Relaxed structures: P-62m Pd2Si(10-10) on P-4m2 InGaSb2(100) [zincblende (110)]

4 cells of Pd2Si(10-10) on 3 of InGaSb2(100), with [1-210] along [001]; the film is strained by −1.2% and −4.5% in the plane and +4.1% along its normal. The learned potential PET-MAD placed the film on the substrate, for up to three pairs of terminations. DFT then relaxed up to 6 Å on each side of the interface, with the rest of the substrate held and the rest of the film rigid, and the same atoms of each slab alone.

The strained slab of P-62m Pd2Si(10-10) alone (72 Pd and 36 Si atoms), relaxed in r2SCAN+rVV10:
108
Lattice="0 6.3882 0 -13.3339 0 0 0 0 30.24" pbc="T T F"
Pd -11.711 3.469 7.209
Pd -8.377 3.469 7.209
Pd -5.044 3.469 7.209
Pd -1.71 3.469 7.209
Si -10.044 1.812 7.459
Si -6.711 1.812 7.459
Si -3.377 1.812 7.459
Si -0.044 1.812 7.459
Pd -10.044 5.832 7.651
Pd -6.711 5.832 7.651
Pd -3.377 5.832 7.651
Pd -0.044 5.832 7.651
Pd -11.711 1.15 9.209
Pd -8.378 1.15 9.209
Pd -5.044 1.15 9.209
Pd -1.711 1.15 9.209
Si -11.711 5.084 9.219
Si -8.377 5.084 9.219
Si -5.044 5.084 9.219
Si -1.711 5.084 9.219
Pd -10.044 3.374 9.428
Pd -6.711 3.374 9.428
Pd -3.377 3.374 9.428
Pd -0.044 3.374 9.428
Pd -10.044 5.952 10.825
Pd -6.711 5.952 10.825
Pd -3.377 5.952 10.825
Pd -0.044 5.952 10.825
Si -10.043 1.889 11.286
Si -6.71 1.889 11.286
Si -3.377 1.889 11.286
Si -0.043 1.889 11.286
Pd -11.711 3.864 11.632
Pd -8.377 3.864 11.632
Pd -5.044 3.864 11.632
Pd -1.71 3.864 11.632
Pd -11.711 0.576 12.851
Pd -8.377 0.576 12.851
Pd -5.044 0.576 12.851
Pd -1.711 0.576 12.851
Si -10.044 5.074 13.178
Si -6.71 5.074 13.178
Si -3.377 5.074 13.178
Si -0.043 5.074 13.178
Pd -10.044 2.715 13.545
Pd -6.711 2.715 13.545
Pd -3.377 2.715 13.545
Pd -0.044 2.715 13.545
Pd -10.044 0.17 15.12
Pd -6.711 0.17 15.12
Pd -3.377 0.17 15.12
Pd -0.044 0.17 15.12
Si -11.711 1.886 15.12
Si -8.377 1.886 15.12
Si -5.044 1.886 15.12
Si -1.71 1.886 15.12
Pd -11.711 4.353 15.12
Pd -8.378 4.353 15.12
Pd -5.044 4.353 15.12
Pd -1.711 4.353 15.12
Pd -10.044 2.714 16.695
Pd -6.711 2.714 16.695
Pd -3.377 2.714 16.695
Pd -0.044 2.714 16.695
Si -10.044 5.073 17.063
Si -6.711 5.073 17.063
Si -3.377 5.073 17.063
Si -0.044 5.073 17.063
Pd -11.711 0.575 17.39
Pd -8.377 0.575 17.39
Pd -5.044 0.575 17.39
Pd -1.71 0.575 17.39
Pd -11.711 3.821 18.616
Pd -8.377 3.821 18.616
Pd -5.044 3.821 18.616
Pd -1.71 3.821 18.616
Si -10.039 1.883 18.972
Si -6.705 1.883 18.972
Si -3.372 1.883 18.972
Si -0.038 1.883 18.972
Pd -10.046 5.934 19.384
Pd -6.712 5.934 19.384
Pd -3.379 5.934 19.384
Pd -0.045 5.934 19.384
Pd -10.046 3.407 20.829
Pd -6.713 3.407 20.829
Pd -3.379 3.407 20.829
Pd -0.046 3.407 20.829
Pd -11.712 1.154 21.002
Pd -8.379 1.154 21.002
Pd -5.045 1.154 21.002
Pd -1.712 1.154 21.002
Si -11.713 5.115 21.017
Si -8.379 5.115 21.017
Si -5.046 5.115 21.017
Si -1.712 5.115 21.017
Pd -10.046 5.855 22.596
Pd -6.713 5.855 22.596
Pd -3.379 5.855 22.596
Pd -0.046 5.855 22.596
Si -10.045 1.843 22.759
Si -6.712 1.843 22.759
Si -3.378 1.843 22.759
Si -0.045 1.843 22.759
Pd -11.713 3.503 23.067
Pd -8.38 3.503 23.067
Pd -5.046 3.503 23.067
Pd -1.713 3.503 23.067

The interface (15 Ga, 15 In, 72 Pd, 30 Sb and 36 Si atoms), relaxed in r2SCAN+rVV10:
168
Lattice="0 6.3882 0 -13.3339 0 0 0 0 51.2" pbc="T T F"
Sb -11.119 4.46 6.608
Sb -6.674 4.46 6.608
Sb -2.229 4.46 6.608
In -8.896 5.939 7.359
In -4.452 5.939 7.359
In -0.007 5.939 7.359
Ga -11.106 3.246 8.991
Ga -6.662 3.246 8.991
Ga -2.217 3.246 8.991
Sb -13.331 1.752 9.05
Sb -8.886 1.752 9.05
Sb -4.441 1.752 9.05
In -8.889 0 11.268
In -4.445 0 11.268
In 0 0 11.268
Sb -11.112 4.681 11.268
Sb -6.667 4.681 11.268
Sb -2.222 4.681 11.268
Sb -8.889 1.708 13.49
Sb -4.445 1.708 13.49
Sb 0 1.708 13.49
Ga -11.112 3.194 13.49
Ga -6.667 3.194 13.49
Ga -2.222 3.194 13.49
In -8.889 0 15.712
In -4.445 0 15.712
In 0 0 15.712
Sb -11.112 4.681 15.712
Sb -6.667 4.681 15.712
Sb -2.222 4.681 15.712
Sb -8.889 1.708 17.935
Sb -4.445 1.708 17.935
Sb 0 1.708 17.935
Ga -11.112 3.194 17.935
Ga -6.667 3.194 17.935
Ga -2.222 3.194 17.935
In -8.889 0 20.157
In -4.445 0 20.157
In 0 0 20.157
Sb -11.112 4.681 20.157
Sb -6.667 4.681 20.157
Sb -2.222 4.681 20.157
Ga -6.686 3.171 22.348
Ga -2.215 3.171 22.349
Sb -13.318 1.688 22.396
Sb -8.915 1.685 22.398
Sb -4.45 1.729 22.359
Ga -11.116 3.198 22.414
Sb -6.676 4.731 24.489
Sb -2.231 4.726 24.493
In -4.451 0 24.555
In -13.263 6.31 24.59
In -8.978 6.314 24.599
Sb -11.12 4.527 24.782
Sb -4.462 1.756 26.748
Ga -6.631 3.359 26.719
Ga -2.286 3.352 26.725
Sb -8.713 1.688 26.768
Sb -0.208 1.674 26.765
Ga -11.143 3.274 27.221
Pd -11.149 0.036 28.692
Pd -7.895 0.009 28.675
Pd -1.064 0.012 28.677
Pd -4.477 6.306 28.664
Si -6.202 4.715 28.829
Si -2.753 4.714 28.83
Si -12.725 4.749 29.009
Si -9.572 4.749 29.006
Pd -6.103 2.263 29.118
Pd -2.856 2.268 29.121
Pd -12.662 2.391 29.217
Pd -9.633 2.391 29.209
Pd -7.792 4.047 30.59
Pd -1.167 4.047 30.596
Pd -4.482 4.075 30.591
Si -7.801 1.6 30.731
Si -1.159 1.599 30.734
Si -4.481 1.608 30.811
Si -11.146 1.593 30.944
Pd -11.146 4.069 30.939
Pd -6.161 6.282 30.913
Pd -2.799 6.28 30.914
Pd -12.812 6.281 30.983
Pd -9.482 6.281 30.981
Pd -6.156 2.514 32.342
Pd -2.807 2.514 32.341
Pd -12.903 2.482 32.369
Pd -9.389 2.483 32.368
Si -12.844 4.806 32.848
Si -9.451 4.806 32.847
Si -6.143 4.823 32.809
Si -2.818 4.823 32.81
Pd -4.481 0.383 33.124
Pd -11.147 0.444 33.195
Pd -7.79 0.366 33.154
Pd -1.171 0.368 33.156
Pd -11.148 3.506 34.389
Pd -7.814 3.506 34.389
Pd -4.481 3.506 34.389
Pd -1.147 3.506 34.389
Si -12.814 1.616 34.716
Si -9.48 1.616 34.716
Si -6.147 1.616 34.716
Si -2.814 1.616 34.716
Pd -12.814 5.645 35.084
Pd -9.481 5.645 35.084
Pd -6.147 5.645 35.084
Pd -2.814 5.645 35.084
Pd -11.148 0.894 36.659
Pd -7.814 0.894 36.659
Pd -4.481 0.894 36.659
Pd -1.147 0.894 36.659
Pd -12.814 3.1 36.659
Pd -9.481 3.1 36.659
Pd -6.147 3.1 36.659
Pd -2.814 3.1 36.659
Si -11.148 4.816 36.658
Si -7.814 4.816 36.658
Si -4.481 4.816 36.658
Si -1.147 4.816 36.658
Pd -12.814 5.644 38.233
Pd -9.481 5.644 38.233
Pd -6.147 5.644 38.233
Pd -2.814 5.644 38.233
Si -12.814 1.615 38.601
Si -9.481 1.615 38.601
Si -6.147 1.615 38.601
Si -2.814 1.615 38.601
Pd -11.147 3.505 38.928
Pd -7.814 3.505 38.928
Pd -4.48 3.505 38.928
Pd -1.147 3.505 38.928
Pd -11.148 0.362 40.154
Pd -7.814 0.362 40.154
Pd -4.481 0.362 40.154
Pd -1.147 0.362 40.154
Si -12.809 4.813 40.51
Si -9.475 4.813 40.51
Si -6.142 4.813 40.51
Si -2.808 4.813 40.51
Pd -12.816 2.475 40.922
Pd -9.482 2.475 40.922
Pd -6.149 2.475 40.922
Pd -2.815 2.475 40.922
Pd -12.816 6.337 42.368
Pd -9.483 6.337 42.368
Pd -6.149 6.337 42.368
Pd -2.816 6.337 42.368
Pd -11.149 4.084 42.54
Pd -7.815 4.084 42.54
Pd -4.482 4.084 42.54
Pd -1.149 4.084 42.54
Si -11.149 1.656 42.555
Si -7.816 1.656 42.555
Si -4.482 1.656 42.555
Si -1.149 1.656 42.555
Pd -12.816 2.396 44.135
Pd -9.483 2.396 44.135
Pd -6.149 2.396 44.135
Pd -2.816 2.396 44.135
Si -12.815 4.773 44.298
Si -9.482 4.773 44.298
Si -6.148 4.773 44.298
Si -2.815 4.773 44.298
Pd -11.15 0.045 44.606
Pd -7.816 0.045 44.606
Pd -4.483 0.045 44.606
Pd -1.149 0.045 44.606

The interface (15 Ga, 15 In, 72 Pd, 30 Sb and 36 Si atoms), relaxed in r2SCAN+rVV10:
168
Lattice="0 6.3882 0 -13.3339 0 0 0 0 51.2" pbc="T T F"
Sb -8.892 1.559 6.549
Sb -4.447 1.559 6.549
Sb -0.003 1.559 6.549
Ga -11.115 2.757 7.409
Ga -6.67 2.757 7.409
Ga -2.225 2.757 7.409
In -13.331 0.079 8.981
In -8.887 0.079 8.981
In -4.442 0.079 8.981
Sb -11.112 4.736 9.142
Sb -6.668 4.736 9.142
Sb -2.223 4.736 9.142
Sb -8.889 1.708 11.309
Sb -4.445 1.708 11.309
Sb 0 1.708 11.309
Ga -11.112 3.194 11.309
Ga -6.667 3.194 11.309
Ga -2.222 3.194 11.309
In -8.889 0 13.532
In -4.445 0 13.532
In 0 0 13.532
Sb -11.112 4.681 13.532
Sb -6.667 4.681 13.532
Sb -2.222 4.681 13.532
Sb -8.889 1.708 15.754
Sb -4.445 1.708 15.754
Sb 0 1.708 15.754
Ga -11.112 3.194 15.754
Ga -6.667 3.194 15.754
Ga -2.222 3.194 15.754
In -8.889 0 17.976
In -4.445 0 17.976
In 0 0 17.976
Sb -11.112 4.681 17.976
Sb -6.667 4.681 17.976
Sb -2.222 4.681 17.976
Sb -8.889 1.708 20.198
Sb -4.445 1.708 20.198
Sb 0 1.708 20.198
Ga -11.112 3.194 20.198
Ga -6.667 3.194 20.198
Ga -2.222 3.194 20.198
Sb -11.114 4.75 22.316
Sb -6.617 4.664 22.415
Sb -2.278 4.664 22.414
In -8.849 6.348 22.399
In -0.046 6.349 22.399
In -4.447 0.082 22.513
Sb -13.242 1.76 24.543
Sb -8.99 1.76 24.543
Ga -11.116 3.342 24.52
Ga -6.717 3.132 24.604
Ga -2.18 3.134 24.604
Sb -4.448 1.674 24.864
Sb -7.141 4.856 26.558
Sb -1.762 4.855 26.561
Sb -11.119 4.714 26.837
In -4.453 6.096 26.953
In -13.136 0.614 27.058
In -9.103 0.614 27.058
Pd -13.059 4.662 28.627
Pd -9.179 4.663 28.628
Pd -6.029 4.733 28.878
Pd -2.88 4.732 28.878
Si -12.79 2.366 29.148
Si -9.453 2.366 29.148
Pd -11.121 0.565 29.166
Si -6.029 2.428 29.249
Si -2.878 2.427 29.249
Pd -7.679 0.663 29.413
Pd -4.454 0.653 29.437
Pd -1.229 0.662 29.412
Pd -11.12 3.851 30.597
Pd -7.787 3.579 30.743
Pd -1.121 3.581 30.742
Pd -4.454 3.676 30.881
Si -12.892 5.535 30.981
Si -9.349 5.535 30.981
Si -6.137 5.538 31.126
Si -2.772 5.538 31.126
Pd -12.664 1.493 31.395
Pd -9.579 1.492 31.395
Pd -6.095 1.491 31.549
Pd -2.813 1.491 31.549
Si -7.837 2.299 33.008
Si -1.071 2.299 33.008
Pd -12.759 4.022 32.97
Pd -9.483 4.022 32.97
Pd -6.182 4.029 33.046
Pd -2.726 4.029 33.045
Pd -7.848 6.241 32.965
Pd -1.06 6.241 32.965
Si -11.121 2.308 33.069
Si -4.454 2.35 33.087
Pd -11.121 6.216 33.066
Pd -4.454 6.191 33.058
Pd -12.788 1.478 34.592
Pd -9.454 1.478 34.592
Pd -6.121 1.478 34.592
Pd -2.787 1.478 34.592
Si -12.788 5.508 34.96
Si -9.454 5.508 34.96
Si -6.121 5.508 34.96
Si -2.787 5.508 34.96
Pd -11.121 3.617 35.287
Pd -7.787 3.617 35.287
Pd -4.454 3.617 35.287
Pd -1.121 3.617 35.287
Pd -11.121 0.422 36.575
Pd -7.788 0.422 36.575
Pd -4.454 0.422 36.575
Pd -1.121 0.422 36.575
Si -12.788 2.313 36.902
Si -9.454 2.313 36.902
Si -6.121 2.313 36.902
Si -2.787 2.313 36.902
Pd -12.788 4.672 37.27
Pd -9.454 4.672 37.27
Pd -6.121 4.672 37.27
Pd -2.787 4.672 37.27
Pd -12.788 0.828 38.845
Pd -9.455 0.828 38.845
Pd -6.121 0.828 38.845
Pd -2.788 0.828 38.845
Pd -11.121 3.034 38.845
Pd -7.788 3.034 38.845
Pd -4.455 3.034 38.845
Pd -1.121 3.034 38.845
Si -11.121 5.5 38.844
Si -7.788 5.5 38.844
Si -4.454 5.5 38.844
Si -1.121 5.5 38.844
Pd -12.788 4.685 40.423
Pd -9.454 4.685 40.423
Pd -6.121 4.685 40.423
Pd -2.787 4.685 40.423
Si -12.784 2.322 40.762
Si -9.451 2.322 40.762
Si -6.117 2.322 40.762
Si -2.784 2.322 40.762
Pd -11.121 0.449 41.077
Pd -7.787 0.449 41.077
Pd -4.454 0.449 41.077
Pd -1.12 0.449 41.077
Pd -11.121 3.619 42.387
Pd -7.788 3.619 42.387
Pd -4.454 3.619 42.387
Pd -1.121 3.619 42.387
Si -12.786 5.458 42.748
Si -9.453 5.458 42.748
Si -6.119 5.458 42.748
Si -2.785 5.458 42.748
Pd -12.788 1.466 43.052
Pd -9.454 1.466 43.052
Pd -6.121 1.466 43.052
Pd -2.787 1.466 43.052
Pd -11.12 6.109 44.389
Pd -7.786 6.109 44.389
Pd -4.453 6.109 44.389
Pd -1.119 6.109 44.389
Si -11.12 2.173 44.632
Si -7.786 2.173 44.632
Si -4.453 2.173 44.632
Si -1.119 2.173 44.632
Pd -12.788 3.842 44.695
Pd -9.454 3.842 44.695
Pd -6.121 3.842 44.695
Pd -2.788 3.842 44.695

The strained slab of P-62m Pd2Si(10-10) alone (72 Pd and 36 Si atoms), relaxed in r2SCAN+rVV10:
108
Lattice="0 6.3882 0 -13.3339 0 0 0 0 30.24" pbc="T T F"
Pd -12.912 4.61 7.179
Pd -9.33 4.61 7.177
Pd -6.239 4.616 7.181
Pd -2.668 4.616 7.179
Si -12.611 2.293 7.631
Si -9.629 2.293 7.63
Si -5.952 2.297 7.63
Si -2.954 2.297 7.63
Pd -11.12 0.351 7.784
Pd -4.453 0.367 7.776
Pd -7.791 0.602 7.836
Pd -1.117 0.602 7.836
Pd -7.787 3.374 9.088
Pd -1.122 3.374 9.089
Pd -11.119 3.698 9.177
Pd -4.452 3.695 9.178
Si -12.9 5.456 9.358
Si -9.335 5.455 9.356
Si -6.229 5.455 9.361
Si -2.672 5.454 9.359
Pd -12.666 1.394 9.891
Pd -9.575 1.392 9.891
Pd -6.001 1.392 9.889
Pd -2.907 1.391 9.89
Si -7.788 2.237 11.347
Si -1.121 2.237 11.347
Si -11.121 2.344 11.449
Si -4.454 2.342 11.448
Pd -12.848 4 11.36
Pd -9.393 4.001 11.361
Pd -6.181 3.999 11.361
Pd -2.727 4 11.362
Pd -7.787 6.208 11.358
Pd -1.12 6.208 11.358
Pd -11.122 6.124 11.529
Pd -4.455 6.124 11.525
Pd -12.788 1.463 12.95
Pd -9.454 1.463 12.95
Pd -6.121 1.463 12.95
Pd -2.787 1.463 12.95
Si -12.788 5.492 13.318
Si -9.454 5.492 13.318
Si -6.121 5.492 13.318
Si -2.787 5.492 13.318
Pd -11.121 3.602 13.645
Pd -7.787 3.602 13.645
Pd -4.454 3.602 13.645
Pd -1.121 3.602 13.645
Pd -11.121 0.407 14.934
Pd -7.788 0.407 14.934
Pd -4.454 0.407 14.934
Pd -1.121 0.407 14.934
Si -12.788 2.297 15.261
Si -9.454 2.297 15.261
Si -6.121 2.297 15.261
Si -2.787 2.297 15.261
Pd -12.788 4.656 15.628
Pd -9.454 4.656 15.628
Pd -6.121 4.656 15.628
Pd -2.787 4.656 15.628
Pd -12.788 0.813 17.203
Pd -9.455 0.813 17.203
Pd -6.121 0.813 17.203
Pd -2.788 0.813 17.203
Pd -11.121 3.019 17.203
Pd -7.788 3.019 17.203
Pd -4.455 3.019 17.203
Pd -1.121 3.019 17.203
Si -11.121 5.485 17.203
Si -7.788 5.485 17.203
Si -4.454 5.485 17.203
Si -1.121 5.485 17.203
Pd -12.788 4.67 18.781
Pd -9.454 4.67 18.781
Pd -6.121 4.67 18.781
Pd -2.787 4.67 18.781
Si -12.784 2.307 19.12
Si -9.451 2.307 19.12
Si -6.117 2.307 19.12
Si -2.784 2.307 19.12
Pd -11.121 0.434 19.435
Pd -7.787 0.434 19.435
Pd -4.454 0.434 19.435
Pd -1.12 0.434 19.435
Pd -11.121 3.603 20.745
Pd -7.788 3.603 20.745
Pd -4.454 3.603 20.745
Pd -1.121 3.603 20.745
Si -12.786 5.443 21.106
Si -9.453 5.443 21.106
Si -6.119 5.443 21.106
Si -2.785 5.443 21.106
Pd -12.788 1.451 21.41
Pd -9.454 1.451 21.41
Pd -6.121 1.451 21.41
Pd -2.787 1.451 21.41
Pd -11.12 6.094 22.747
Pd -7.786 6.094 22.747
Pd -4.453 6.094 22.747
Pd -1.119 6.094 22.747
Si -11.12 2.158 22.99
Si -7.786 2.158 22.99
Si -4.453 2.158 22.99
Si -1.119 2.158 22.99
Pd -12.788 3.827 23.053
Pd -9.454 3.827 23.053
Pd -6.121 3.827 23.053
Pd -2.788 3.827 23.053
